Relaxed point defects in MgIn4ON4 (Pmc21)

Each is one defect in a periodic cell, named by the atoms that it adds and removes. Nearby atoms may have rearranged, and its site needn't be the most stable one. Unless it was free, the lattice is the bulk crystal's, which may come from another functional.

In in place of one N atom (In65Mg16N63O16, charge +2), loosely relaxed in r2SCAN+rVV10:
160
Lattice="-7.0049 0 5.6076 7.0049 0 5.6076 0 30.1519 0" pbc="T T T"
Mg 0.002 1.741 0.007
In -0.003 20.204 0.006
In 0.005 27.546 1.956
O 0.002 1.625 2.141
N -1.74 4.701 2.056
N 1.743 4.702 2.056
N 0.001 7.829 2.055
N -1.751 10.934 2.069
N 1.751 10.934 2.069
N -0.001 14.037 2.091
N -1.754 17.139 2.119
N 1.748 17.138 2.119
N -0.003 20.225 2.154
N -1.74 23.361 2.216
N 1.738 23.359 2.215
O -1.583 29.233 2.305
O 1.586 29.233 2.308
Mg -1.871 1.059 2.709
Mg 1.874 1.058 2.711
In -1.748 6.8 2.706
In 1.75 6.8 2.706
In 0 9.889 2.719
In -1.753 12.982 2.737
In 1.75 12.982 2.737
In 0.001 3.765 2.821
In -0.003 16.073 2.763
In -1.754 19.16 2.805
In 1.748 19.16 2.805
In -0.002 22.236 2.822
In -3.496 22.257 2.847
In 3.494 22.257 2.847
In -1.684 25.326 3.032
In 1.686 25.323 3.033
Mg -3.442 28.387 2.969
Mg 3.445 28.387 2.97
Mg 0 29.73 3.752
O -1.605 0.764 4.781
O 1.607 0.764 4.781
N -3.47 3.642 4.888
N 0.001 3.641 4.937
N 3.472 3.642 4.887
N -5.249 6.75 4.877
N 5.251 6.75 4.877
N -1.746 6.777 4.854
N 1.748 6.777 4.854
N -3.503 9.869 4.869
N 0 9.879 4.868
N 3.504 9.87 4.869
N -5.255 12.975 4.888
N -1.753 12.978 4.888
N 1.75 12.978 4.888
N 5.253 12.975 4.888
N -3.505 16.081 4.913
N -0.003 16.084 4.914
N 3.5 16.081 4.913
N -5.256 19.182 4.944
N 5.251 19.182 4.944
N -5.228 25.36 4.906
N 5.23 25.36 4.907
O -5.191 0.951 5.002
O 5.194 0.952 5.003
N -1.757 19.189 4.955
N 1.751 19.189 4.955
N -3.521 22.292 4.996
N -0.001 22.285 4.97
N 3.519 22.292 4.996
O -3.542 28.441 5.036
O 3.545 28.441 5.036
N -1.766 25.419 5.19
N 1.767 25.419 5.191
O 0.001 28.52 5.353
In -5.249 4.697 5.506
In -1.743 4.748 5.512
In 1.746 4.748 5.512
In 5.252 4.697 5.506
In -3.5 7.832 5.513
In 0.001 7.843 5.511
In 3.502 7.832 5.513
In -5.254 10.929 5.526
In -1.753 10.932 5.526
In 1.753 10.932 5.526
In 5.255 10.929 5.526
In -3.504 14.026 5.549
In -0.001 14.027 5.549
In 3.501 14.026 5.549
Mg -3.433 1.759 5.581
Mg 3.436 1.759 5.582
In -5.256 17.119 5.577
In -1.755 17.12 5.578
In 1.75 17.12 5.578
In 5.251 17.118 5.576
In -3.514 20.213 5.619
In -0.003 20.212 5.623
In 3.508 20.213 5.618
Mg -5.3 29.253 5.626
Mg 5.303 29.253 5.629
Mg 0.001 1.772 5.672
In -5.267 23.334 5.662
In -1.755 23.267 5.669
In 1.753 23.267 5.669
In 5.265 23.335 5.662
In -3.597 26.366 5.761
In 3.598 26.366 5.76
Mg -1.868 29.204 5.836
Mg 1.87 29.204 5.836
In 0.001 26.387 5.864
O 0.001 1.633 7.729
O -3.404 1.707 7.652
O 3.407 1.707 7.652
N -1.732 4.742 7.665
N 1.735 4.742 7.665
N -3.5 7.825 7.665
N 0.001 7.842 7.665
N 3.502 7.825 7.665
N -1.754 10.938 7.677
N 1.755 10.938 7.677
N -3.504 14.04 7.699
N -0.001 14.043 7.7
N 3.502 14.04 7.699
N -1.755 17.147 7.728
N 1.75 17.147 7.727
N -3.516 20.243 7.768
N 3.51 20.243 7.768
N -0.003 20.256 7.773
N -1.76 23.306 7.799
N 1.758 23.305 7.799
O -1.874 29.242 7.815
O 1.876 29.242 7.815
N -3.66 26.476 7.888
N 3.661 26.476 7.888
N 0 26.479 8.048
In -1.743 6.818 8.336
In 1.745 6.818 8.336
In -3.504 9.889 8.326
In 0 9.899 8.327
In 3.504 9.888 8.326
In -1.753 12.985 8.345
In 1.751 12.985 8.345
Mg 0.001 28.539 8.279
In -3.479 3.814 8.382
In 0.001 3.766 8.392
In 3.482 3.814 8.383
In -3.504 16.076 8.37
In -0.002 16.081 8.37
In 3.499 16.076 8.37
In -1.755 19.175 8.402
In 1.749 19.175 8.402
In -1.871 25.343 8.365
In 1.872 25.343 8.364
Mg 1.744 0.931 8.55
In -0.001 22.274 8.472
Mg -1.741 0.931 8.551
O 0 28.779 10.259
N 0.002 3.626 10.507
N 0 9.865 10.477
N -0.003 16.081 10.52
N -0.001 22.285 10.622
In 0.001 26.532 10.57
In 0.001 7.825 11.121
In -0.002 14.026 11.156

In in place of one N atom (In65Mg16N63O16, charge +4), loosely relaxed in r2SCAN+rVV10:
160
Lattice="-7.0049 0 5.6076 7.0049 0 5.6076 0 30.1519 0" pbc="T T T"
Mg 0.001 1.778 0.113
O 0.001 28.333 0.115
N -1.748 4.698 2.049
N 1.751 4.699 2.049
N 0.001 7.824 2.012
N -1.751 10.932 2.003
N 1.751 10.932 2.003
N -0.001 14.035 2.016
N -1.751 17.139 2.051
N 1.748 17.139 2.051
N -0.002 20.244 2.104
O 0.001 1.604 2.223
N -1.735 23.374 2.2
N 1.732 23.374 2.2
In 0.002 27.645 2.194
O -1.587 29.222 2.488
O 1.589 29.222 2.489
In -1.751 6.821 2.679
In 1.753 6.822 2.679
In 0 9.896 2.661
In -1.752 12.978 2.665
In 1.751 12.978 2.664
In -0.002 16.058 2.693
In -1.747 19.14 2.745
In 1.743 19.14 2.746
In 0.002 3.814 2.829
In -3.5 22.219 2.818
In -0.002 22.223 2.816
In 3.496 22.219 2.818
Mg -1.857 1.115 2.861
Mg 1.86 1.114 2.862
In -1.812 25.312 2.965
In 1.812 25.312 2.966
Mg -3.474 28.429 3.109
Mg 3.476 28.43 3.109
Mg 0 29.799 3.993
N -5.25 6.751 4.837
N -1.75 6.771 4.824
N 1.752 6.771 4.824
N 5.252 6.751 4.838
N -3.503 9.87 4.809
N 0 9.875 4.808
N 3.503 9.87 4.809
N -5.255 12.976 4.814
N -1.752 12.978 4.813
N 1.751 12.978 4.813
N 5.253 12.976 4.814
N -3.505 16.083 4.841
N -0.002 16.083 4.841
N 3.501 16.083 4.841
O -1.586 0.769 4.898
O 1.588 0.77 4.898
N -3.479 3.624 4.891
N 0.001 3.647 4.935
N 3.482 3.624 4.891
N -5.256 19.189 4.889
N -1.753 19.191 4.894
N 1.749 19.191 4.894
N 5.253 19.189 4.889
N -3.514 22.3 4.962
N -0.002 22.292 4.957
N 3.511 22.3 4.962
N -5.191 25.379 4.979
N 5.19 25.379 4.979
O -5.246 0.892 5.089
O 5.248 0.892 5.089
N -1.739 25.438 5.106
N 1.739 25.438 5.107
O -3.555 28.466 5.165
O 3.557 28.466 5.165
In -5.249 4.726 5.502
In 5.252 4.725 5.502
In -1.748 4.76 5.505
In 1.752 4.76 5.505
In -3.502 7.845 5.47
In 0.001 7.85 5.469
In 3.504 7.845 5.47
In -5.255 10.931 5.461
In -1.752 10.934 5.461
In 1.752 10.934 5.461
In 5.255 10.931 5.461
In -3.504 14.017 5.476
In -0.001 14.017 5.476
In 3.502 14.017 5.476
In -5.256 17.101 5.511
In -1.754 17.1 5.511
In 1.75 17.1 5.511
In 5.253 17.101 5.511
In -3.507 20.184 5.57
In -0.002 20.182 5.58
In 3.504 20.184 5.569
In -1.754 23.253 5.642
In 1.75 23.253 5.642
Mg -3.487 1.792 5.666
Mg 3.489 1.791 5.666
In -5.262 23.29 5.651
In 5.259 23.289 5.651
O 0.001 28.549 5.656
Mg 0.001 1.841 5.78
In -3.537 26.386 5.786
In 3.536 26.386 5.786
In 0 26.335 5.886
Mg -5.233 29.292 5.91
Mg 5.235 29.293 5.913
Mg -1.927 29.281 5.975
Mg 1.929 29.281 5.975
N -3.5 7.826 7.62
N 0.001 7.837 7.619
N 3.502 7.826 7.62
N -1.753 10.935 7.61
N 1.753 10.935 7.61
N -3.504 14.038 7.624
N -0.001 14.04 7.625
N 3.502 14.038 7.624
O -3.422 1.655 7.707
O 3.424 1.655 7.707
N -1.731 4.732 7.656
N 1.734 4.732 7.656
N -1.753 17.145 7.659
N 1.75 17.145 7.659
N -3.515 20.24 7.716
N 3.51 20.24 7.715
N -0.002 20.255 7.726
O 0.001 1.624 7.802
N -1.768 23.325 7.776
N 1.764 23.325 7.777
N -3.596 26.542 7.911
N 3.595 26.542 7.911
Mg 0.001 28.524 7.934
O -1.845 29.251 7.958
O 1.846 29.251 7.958
N -0.001 26.47 8.117
In -1.745 6.835 8.299
In 1.747 6.835 8.299
In -3.503 9.898 8.269
In 0 9.904 8.269
In 3.503 9.898 8.269
In -1.752 12.981 8.272
In 1.751 12.981 8.273
In -3.504 16.062 8.3
In -0.002 16.065 8.3
In 3.501 16.063 8.3
In -1.753 19.149 8.35
In -3.477 3.838 8.394
In 0.002 3.806 8.427
In 3.48 3.838 8.394
In 1.749 19.15 8.35
In -0.002 22.249 8.43
In -1.893 25.317 8.402
In 1.892 25.317 8.402
Mg -1.735 0.976 8.641
Mg 1.737 0.976 8.641
N 0 9.864 10.418
N -0.002 16.082 10.448
N 0.002 3.621 10.533
In -0.001 26.379 10.466
N -0.002 22.305 10.577
In 0.001 7.836 11.078
In -0.001 14.017 11.083
In -0.002 20.189 11.172

In in place of one N atom (In65Mg16N63O16, charge -2), loosely relaxed in r2SCAN+rVV10:
160
Lattice="-7.0049 0 5.6076 7.0049 0 5.6076 0 30.1519 0" pbc="T T T"
Mg 0.004 1.706 0.054
In 0.002 26.383 0.068
In 0.007 7.868 1.727
O 0.002 1.616 2.134
N 1.828 4.608 2.145
N -1.803 11.091 2.118
N 1.768 11.072 2.124
N -0.005 14.133 2.108
N -1.752 17.221 2.124
N 1.747 17.221 2.124
N -0.001 20.309 2.136
N -1.812 4.644 2.151
N -1.752 23.389 2.151
N 1.753 23.389 2.151
N 0.002 26.48 2.187
O -1.742 29.189 2.164
O 1.748 29.19 2.164
In 0.001 3.712 2.775
In -1.787 13.121 2.752
In 1.77 13.109 2.752
In -0.002 16.162 2.777
In -1.752 19.253 2.784
In 1.749 19.253 2.784
In 0.001 22.345 2.796
In -1.751 25.441 2.8
In 1.755 25.441 2.8
Mg -1.741 0.876 2.903
Mg 1.749 0.877 2.902
In -3.528 3.622 2.862
In 3.548 3.61 2.867
In -0.028 10.18 2.925
Mg -3.499 28.404 2.863
Mg 0.003 28.395 2.865
Mg 3.505 28.404 2.863
In -1.868 6.611 3.102
In 1.867 6.576 3.078
N -5.13 6.653 4.618
N 5.159 6.668 4.631
N 0.003 3.567 4.901
N -3.546 9.886 4.92
N 3.533 9.889 4.918
N -5.246 13.037 4.932
N 5.236 13.039 4.93
N -1.766 13.057 4.903
N 1.755 13.057 4.903
N -0.002 16.135 4.929
N -3.505 16.163 4.925
N 3.501 16.163 4.924
N -5.257 19.248 4.935
N -1.75 19.246 4.934
N 1.748 19.247 4.934
N 5.254 19.248 4.935
N -3.501 22.335 4.946
N 0.001 22.34 4.946
N 3.503 22.335 4.946
O -5.265 0.859 4.952
O -1.75 0.86 4.961
O 1.76 0.862 4.961
O 5.274 0.859 4.952
N -3.526 3.572 4.982
N 3.542 3.577 4.987
N -5.25 25.422 4.955
N -1.751 25.424 4.955
N 1.755 25.424 4.955
N 5.254 25.422 4.955
O -3.503 28.437 4.961
O 0.004 28.433 4.959
O 3.51 28.438 4.961
N -0.006 9.992 5.085
N 1.815 6.723 5.232
N -1.809 6.727 5.257
In -1.743 4.556 5.585
In 1.751 4.555 5.579
In -5.233 4.743 5.583
In 5.247 4.751 5.585
In -3.669 7.842 5.589
In 3.668 7.843 5.574
In 0.006 7.875 5.585
In -5.309 10.956 5.565
In -1.847 11.009 5.563
In 1.832 11.01 5.561
In 5.294 10.959 5.562
In -3.51 14.107 5.573
In -0.005 14.072 5.58
In 3.499 14.107 5.573
In -5.262 17.192 5.581
In -1.748 17.19 5.582
In 1.743 17.19 5.582
In 5.257 17.191 5.581
In -3.503 20.281 5.594
In -0.001 20.287 5.594
In 3.5 20.28 5.594
In -5.251 23.364 5.612
In -1.752 23.366 5.612
In 1.753 23.365 5.612
In 5.252 23.364 5.612
Mg -3.517 1.667 5.662
Mg 0.004 1.678 5.654
Mg 3.528 1.669 5.664
In -3.501 26.391 5.675
In 0.002 26.387 5.674
In 3.505 26.392 5.675
Mg -5.259 29.198 5.717
Mg -1.748 29.196 5.716
Mg 1.756 29.198 5.716
Mg 5.266 29.199 5.717
O -3.488 1.556 7.746
O 3.501 1.565 7.747
N -1.73 4.575 7.716
N 1.742 4.57 7.709
N -3.642 7.83 7.738
N 3.643 7.837 7.722
N -1.849 11.019 7.69
N 1.832 11.021 7.689
N -0.006 14.082 7.732
N -3.485 14.155 7.719
N 3.467 14.162 7.718
N -1.74 17.218 7.73
N 1.732 17.221 7.73
N -3.501 20.302 7.743
N -0.002 20.313 7.742
N 3.498 20.302 7.743
O 0.004 1.619 7.756
N 0.008 7.865 7.848
N -1.753 23.39 7.758
N 1.754 23.389 7.758
N -3.502 26.486 7.795
N 0.002 26.473 7.793
N 3.505 26.486 7.795
O -1.739 29.176 7.767
O 1.747 29.179 7.767
In -1.838 6.704 8.081
In 1.852 6.697 8.075
In -0.007 10.058 8.168
In -3.546 9.891 8.374
In 3.528 9.892 8.373
In -1.775 13.045 8.39
In 1.763 13.044 8.391
In -0.003 16.13 8.376
In -3.497 16.18 8.383
In 3.49 16.184 8.384
In -1.747 19.25 8.392
In 1.743 19.251 8.393
In -3.501 22.338 8.404
In 0 22.346 8.404
In 3.503 22.338 8.404
In -1.753 25.441 8.408
In 1.757 25.44 8.408
Mg -1.731 0.857 8.505
Mg 1.742 0.861 8.505
In 0.007 3.69 8.532
Mg 0.004 28.385 8.472
In 0.018 7.824 10.345
N -0.007 10.054 10.287
N -0.002 16.142 10.528
N 0.001 22.34 10.554
O 0.003 28.424 10.566
N 0.005 3.641 10.654
In -0.005 14.08 11.17
In -0.002 20.287 11.202

In in place of one N atom (In65Mg16N63O16, charge +3, atomic moments summing to 0.6 μB), loosely relaxed in r2SCAN+rVV10:
160
Lattice="-7.0049 0 5.6076 7.0049 0 5.6076 0 30.1519 0" pbc="T T T"
Mg 0.001 1.764 0.021
In -0.002 20.194 0.001
N -1.742 4.702 2.037
N 1.745 4.702 2.037
N 0.001 7.829 2.034
O 0.001 1.611 2.147
N -1.751 10.935 2.051
N 1.75 10.935 2.051
N -0.001 14.037 2.076
N -1.753 17.139 2.107
N 1.749 17.139 2.107
N -0.002 20.232 2.148
In 0.001 27.569 2.075
N -1.738 23.36 2.22
N 1.736 23.36 2.22
O -1.576 29.219 2.31
O 1.577 29.219 2.31
Mg -1.868 1.077 2.724
Mg 1.87 1.077 2.724
In -1.749 6.811 2.688
In 1.751 6.811 2.688
In 0 9.892 2.7
In -1.753 12.979 2.722
In 1.75 12.979 2.722
In 0.001 3.784 2.806
In -0.002 16.065 2.75
In -1.75 19.149 2.796
In 1.747 19.149 2.796
In -3.502 22.236 2.85
In -0.001 22.225 2.837
In 3.5 22.236 2.85
In -1.793 25.297 3.026
In 1.793 25.297 3.026
Mg -3.451 28.414 3.01
Mg 3.452 28.414 3.01
Mg 0.001 29.78 3.793
O -1.6 0.758 4.793
O 1.602 0.759 4.793
N -1.749 6.778 4.835
N 1.749 6.778 4.834
N -3.504 9.873 4.85
N 0 9.879 4.849
N 3.504 9.873 4.85
N -3.472 3.637 4.869
N 3.475 3.637 4.869
N 0.001 3.65 4.917
N -5.249 6.753 4.854
N 5.25 6.753 4.854
N -5.256 12.976 4.872
N -1.753 12.979 4.872
N 1.751 12.979 4.872
N 5.253 12.977 4.872
N -3.505 16.082 4.9
N -0.002 16.083 4.9
N 3.5 16.082 4.9
N -5.255 19.185 4.937
N -1.753 19.187 4.945
N 1.75 19.187 4.945
N 5.252 19.185 4.937
O -5.213 0.938 4.999
O 5.215 0.938 4.999
N -3.51 22.291 4.997
N -0.001 22.285 4.981
N 3.509 22.291 4.997
N -5.198 25.361 4.953
N 5.199 25.361 4.953
O -3.521 28.453 5.081
O 3.523 28.453 5.081
N -1.745 25.422 5.166
N 1.745 25.422 5.166
O 0.001 28.514 5.352
In -5.248 4.711 5.488
In 5.251 4.711 5.488
In -1.746 4.757 5.494
In 1.749 4.757 5.494
In -3.502 7.839 5.493
In 0 7.846 5.491
In 3.502 7.838 5.493
In -5.255 10.929 5.509
In -1.753 10.932 5.509
In 1.752 10.932 5.509
In 5.255 10.929 5.509
In -3.505 14.021 5.535
In -0.001 14.021 5.535
In 3.502 14.021 5.535
Mg -3.444 1.768 5.578
Mg 3.446 1.768 5.578
In -5.256 17.109 5.566
In -1.754 17.108 5.568
In 1.75 17.108 5.568
In 5.252 17.109 5.566
In -3.508 20.195 5.613
In -0.002 20.194 5.621
In 3.505 20.195 5.613
Mg 0.001 1.805 5.679
In -5.258 23.305 5.668
In -1.75 23.259 5.678
In 1.748 23.259 5.678
In 5.257 23.305 5.668
Mg -5.264 29.273 5.682
Mg 5.266 29.273 5.682
In -3.558 26.382 5.776
In 3.558 26.382 5.776
In 0 26.401 5.887
Mg -1.842 29.225 5.894
Mg 1.844 29.225 5.894
O -3.41 1.687 7.64
O 3.412 1.686 7.639
N -1.734 4.743 7.646
N 1.737 4.743 7.646
N -3.501 7.828 7.644
N 0.001 7.843 7.643
N 3.502 7.828 7.644
O 0.001 1.641 7.725
N -1.754 10.938 7.658
N 1.753 10.938 7.659
N -3.504 14.04 7.684
N -0.001 14.042 7.684
N 3.502 14.04 7.684
N -1.754 17.146 7.716
N 1.75 17.146 7.716
N -3.514 20.241 7.761
N 3.511 20.241 7.761
N -0.002 20.257 7.768
N -1.763 23.319 7.81
N 1.761 23.319 7.81
N -3.616 26.506 7.902
N 3.616 26.506 7.902
O -1.837 29.244 7.889
O 1.838 29.244 7.889
N 0 26.48 8.081
In -1.745 6.828 8.315
In 1.746 6.828 8.315
In -3.504 9.893 8.308
In 0 9.901 8.309
In 3.503 9.893 8.308
In -1.753 12.982 8.33
In 1.751 12.982 8.33
In -3.481 3.827 8.366
In 0.002 3.79 8.385
In 3.483 3.827 8.366
In -3.504 16.069 8.358
In -0.002 16.072 8.358
In 3.5 16.069 8.358
In -1.752 19.162 8.397
In 1.749 19.162 8.397
In -1.857 25.341 8.394
In 1.857 25.341 8.394
Mg 0.001 28.528 8.408
Mg -1.74 0.972 8.549
Mg 1.742 0.972 8.549
In -0.001 22.262 8.469
N 0.001 3.632 10.496
N 0 9.866 10.458
N -0.002 16.082 10.507
O 0.001 28.615 10.482
N -0.001 22.293 10.618
In 0 26.421 10.615
In 0.001 7.829 11.101
In -0.002 14.021 11.142

In in place of one N atom (In65Mg16N63O16, charge +1, atomic moments summing to 0.6 μB), loosely relaxed in r2SCAN+rVV10:
160
Lattice="-7.0049 0 5.6076 7.0049 0 5.6076 0 30.1519 0" pbc="T T T"
Mg 0.001 1.732 0.009
In -0.002 20.211 0.006
In 0.002 27.488 1.936
O 0.001 1.643 2.139
N -1.741 4.706 2.066
N 1.743 4.706 2.066
N 0.001 7.829 2.062
N -1.751 10.932 2.074
N 1.751 10.932 2.074
N -0.001 14.034 2.096
N -1.753 17.135 2.124
N 1.748 17.135 2.124
N -0.002 20.226 2.156
N -1.743 23.364 2.215
N 1.742 23.366 2.216
O -1.588 29.248 2.306
O 1.59 29.249 2.306
Mg -1.873 1.051 2.708
Mg 1.875 1.052 2.709
In -1.748 6.796 2.713
In 1.75 6.796 2.713
In 0 9.887 2.724
In -1.753 12.983 2.742
In 1.75 12.983 2.741
In 0.001 3.759 2.828
In -0.002 16.077 2.767
In -1.752 19.168 2.807
In 1.748 19.168 2.807
In -3.497 22.265 2.844
In 0 22.252 2.819
In 3.495 22.265 2.843
In -1.699 25.352 3.005
In 1.701 25.354 3.008
Mg -3.442 28.389 2.953
Mg 3.444 28.389 2.953
Mg 0.001 29.708 3.731
O -1.605 0.776 4.781
O 1.607 0.776 4.781
N -3.47 3.643 4.898
N 0.001 3.643 4.946
N 3.472 3.642 4.897
N -5.25 6.748 4.884
N 5.251 6.748 4.884
N -1.747 6.776 4.861
N 1.748 6.776 4.861
N -3.504 9.866 4.874
N 0 9.875 4.874
N 3.503 9.867 4.874
N -5.255 12.97 4.893
N -1.753 12.973 4.893
N 1.751 12.973 4.893
N 5.253 12.97 4.893
N -3.505 16.075 4.918
N -0.002 16.077 4.918
N 3.5 16.075 4.918
N -5.256 19.175 4.947
N 5.252 19.175 4.947
N -5.231 25.356 4.898
N 5.23 25.354 4.897
O -5.191 0.957 5.007
O 5.194 0.957 5.008
N -1.755 19.182 4.958
N 1.752 19.182 4.958
N -3.522 22.285 4.994
N -0.001 22.278 4.968
N 3.521 22.285 4.993
O -3.545 28.456 5.017
O 3.547 28.456 5.018
N -1.769 25.413 5.167
N 1.77 25.413 5.169
O 0.001 28.525 5.343
In -5.25 4.689 5.516
In -1.744 4.743 5.521
In 1.746 4.742 5.521
In 5.251 4.689 5.515
In -3.501 7.827 5.518
In 0.001 7.839 5.517
In 3.502 7.827 5.518
In -5.255 10.926 5.531
In -1.753 10.93 5.531
In 1.753 10.93 5.531
In 5.255 10.926 5.531
Mg -3.428 1.748 5.583
Mg 3.431 1.748 5.584
In -3.504 14.027 5.553
In -0.001 14.028 5.553
In 3.502 14.027 5.553
In -5.256 17.123 5.58
In -1.754 17.124 5.582
In 1.75 17.124 5.582
In 5.252 17.123 5.58
In -3.513 20.219 5.619
In -0.002 20.218 5.624
In 3.509 20.219 5.619
Mg -5.307 29.243 5.623
Mg 5.31 29.242 5.625
Mg 0.001 1.763 5.671
In -5.266 23.342 5.661
In -1.755 23.276 5.657
In 1.754 23.275 5.658
In 5.265 23.34 5.661
In -3.596 26.369 5.745
In 3.597 26.369 5.746
In 0 26.378 5.849
Mg -1.868 29.195 5.821
Mg 1.869 29.195 5.821
O 0.001 1.648 7.734
O -3.402 1.72 7.657
O 3.404 1.72 7.657
N -1.733 4.747 7.675
N 1.735 4.747 7.675
N -3.501 7.826 7.671
N 0 7.842 7.671
N 3.501 7.826 7.671
N -1.755 10.935 7.683
N 1.754 10.935 7.683
N -3.504 14.037 7.704
N -0.001 14.038 7.704
N 3.502 14.037 7.704
N -1.754 17.141 7.733
N 1.75 17.141 7.732
N -3.515 20.239 7.769
N -0.002 20.247 7.774
N 3.51 20.239 7.769
N -1.757 23.299 7.79
N 1.756 23.299 7.791
O -1.872 29.257 7.799
O 1.873 29.257 7.799
N -3.63 26.484 7.87
N 3.63 26.483 7.871
N 0 26.483 8.036
In -1.744 6.814 8.343
In 1.745 6.814 8.342
In -3.504 9.886 8.331
In 0 9.898 8.332
In 3.504 9.886 8.331
In -1.753 12.986 8.35
In 1.751 12.986 8.35
Mg 0.001 28.537 8.26
In -3.48 3.808 8.39
In 0.001 3.761 8.398
In 3.481 3.808 8.391
In -3.504 16.08 8.375
In -0.002 16.083 8.375
In 3.5 16.081 8.375
In -1.755 19.18 8.404
In 1.751 19.18 8.404
In -1.863 25.345 8.353
In 1.863 25.345 8.354
In -0.001 22.277 8.469
Mg -1.739 0.925 8.554
Mg 1.742 0.926 8.553
O 0.001 28.806 10.235
N 0.001 3.628 10.515
N 0 9.861 10.483
N -0.002 16.074 10.526
N 0 22.28 10.62
In -0.001 26.541 10.558
In 0 7.819 11.127
In -0.001 14.027 11.16

In in place of one N atom (In65Mg16N63O16, charge -1, atomic moments summing to 0.7 μB), loosely relaxed in r2SCAN+rVV10:
160
Lattice="-7.0049 0 5.6076 7.0049 0 5.6076 0 30.1519 0" pbc="T T T"
Mg 0.004 1.693 0.054
In 0.003 26.377 0.066
In 0.003 7.897 1.763
O 0.004 1.611 2.137
N -1.818 4.582 2.147
N 1.826 4.578 2.147
N -1.819 11.118 2.12
N 1.809 11.115 2.122
N -0.004 14.144 2.106
N -1.754 17.226 2.124
N 1.747 17.226 2.124
N -0.002 20.309 2.139
N -1.751 23.384 2.154
N 1.755 23.383 2.154
N 0.004 26.472 2.185
O -1.742 29.182 2.157
O 1.75 29.182 2.157
In 0.003 3.691 2.798
In -1.793 13.149 2.754
In 1.784 13.147 2.755
In -0.003 16.173 2.777
In -1.752 19.257 2.788
In 1.748 19.257 2.788
In 0.002 22.344 2.801
In -1.749 25.437 2.801
In 1.757 25.437 2.801
Mg -1.742 0.864 2.898
Mg 1.751 0.864 2.898
In -3.542 3.595 2.866
In 3.55 3.594 2.867
In -0.007 10.261 2.889
Mg -3.498 28.396 2.858
Mg 0.004 28.388 2.861
Mg 3.506 28.395 2.858
In -1.897 6.572 2.996
In 1.895 6.569 2.996
N -5.185 6.688 4.726
N 5.184 6.688 4.726
N 0.003 3.574 4.924
N -3.54 9.888 4.92
N 3.534 9.887 4.92
N -5.249 13.042 4.924
N 5.238 13.042 4.925
N -1.766 13.06 4.904
N 1.755 13.059 4.905
N -0.003 16.139 4.929
N -3.507 16.167 4.923
N 3.5 16.167 4.923
N -5.257 19.249 4.939
N -1.75 19.247 4.937
N 1.747 19.247 4.937
N 5.254 19.248 4.939
N 0.002 22.337 4.95
O -5.263 0.856 4.95
O -1.751 0.859 4.955
O 1.758 0.859 4.955
O 5.272 0.856 4.95
N -3.527 3.58 4.986
N 3.534 3.579 4.987
N -0.003 9.977 5.044
N -3.501 22.331 4.951
N 3.503 22.331 4.951
N -5.249 25.415 4.955
N -1.75 25.417 4.955
N 1.756 25.418 4.955
N 5.255 25.415 4.955
O -3.502 28.43 4.956
O 0.004 28.426 4.955
O 3.509 28.43 4.957
N -1.8 6.721 5.142
N 1.8 6.72 5.143
Mg 0.004 1.672 5.65
In -1.746 4.576 5.582
In 1.752 4.574 5.582
In -5.244 4.716 5.594
In 5.25 4.717 5.593
In -3.615 7.842 5.586
In 3.613 7.841 5.587
In 0 7.859 5.574
In -5.287 10.973 5.571
In -1.833 11.011 5.556
In 1.827 11.01 5.555
In 5.28 10.974 5.57
In -3.511 14.114 5.57
In -0.005 14.08 5.578
In 3.5 14.114 5.57
In -5.263 17.196 5.583
In -1.749 17.194 5.583
In 1.742 17.194 5.582
In 5.256 17.195 5.583
In -3.503 20.281 5.599
In -0.002 20.287 5.599
In 3.5 20.281 5.599
In -5.25 23.361 5.617
In -1.751 23.362 5.616
In 1.754 23.363 5.616
In 5.253 23.361 5.617
Mg -3.514 1.662 5.659
Mg 3.522 1.662 5.659
In -3.5 26.386 5.673
In 0.003 26.382 5.673
In 3.506 26.386 5.674
Mg -5.257 29.191 5.711
Mg -1.747 29.191 5.71
Mg 1.755 29.191 5.71
Mg 5.265 29.191 5.712
O -3.483 1.554 7.745
O 3.492 1.554 7.745
N -1.734 4.593 7.723
N 1.741 4.591 7.723
N -3.565 7.833 7.735
N 3.563 7.834 7.735
N -1.831 11.025 7.689
N 1.824 11.025 7.688
N -0.005 14.092 7.728
N -3.472 14.176 7.713
N 3.462 14.177 7.713
N -1.736 17.226 7.73
N 1.729 17.227 7.73
N -3.502 20.302 7.748
N -0.002 20.314 7.746
N 3.498 20.302 7.747
O 0.004 1.618 7.753
N -0.001 7.866 7.849
N -1.752 23.384 7.761
N 1.755 23.384 7.761
N -3.5 26.478 7.793
N 0.004 26.463 7.791
N 3.507 26.478 7.793
O -1.738 29.17 7.761
O 1.746 29.17 7.761
In -1.818 6.694 8.157
In 1.816 6.692 8.156
In -0.003 10.062 8.176
In -3.532 9.897 8.373
In 3.526 9.898 8.374
In -1.772 13.057 8.383
In 1.762 13.056 8.382
In -0.003 16.138 8.376
In -3.493 16.196 8.383
In 3.486 16.197 8.383
In -1.746 19.256 8.396
In 1.742 19.256 8.397
In -3.5 22.338 8.409
In 0.002 22.347 8.409
In 3.504 22.338 8.409
In -1.751 25.436 8.408
In 1.758 25.436 8.408
Mg -1.73 0.844 8.505
Mg 1.738 0.844 8.505
In 0.003 3.675 8.519
Mg 0.004 28.375 8.468
In -0.001 7.866 10.349
N -0.003 10.045 10.321
N -0.004 16.145 10.528
N 0.003 3.629 10.64
N 0.001 22.337 10.558
O 0.004 28.418 10.562
In -0.005 14.088 11.168
In -0.002 20.288 11.207
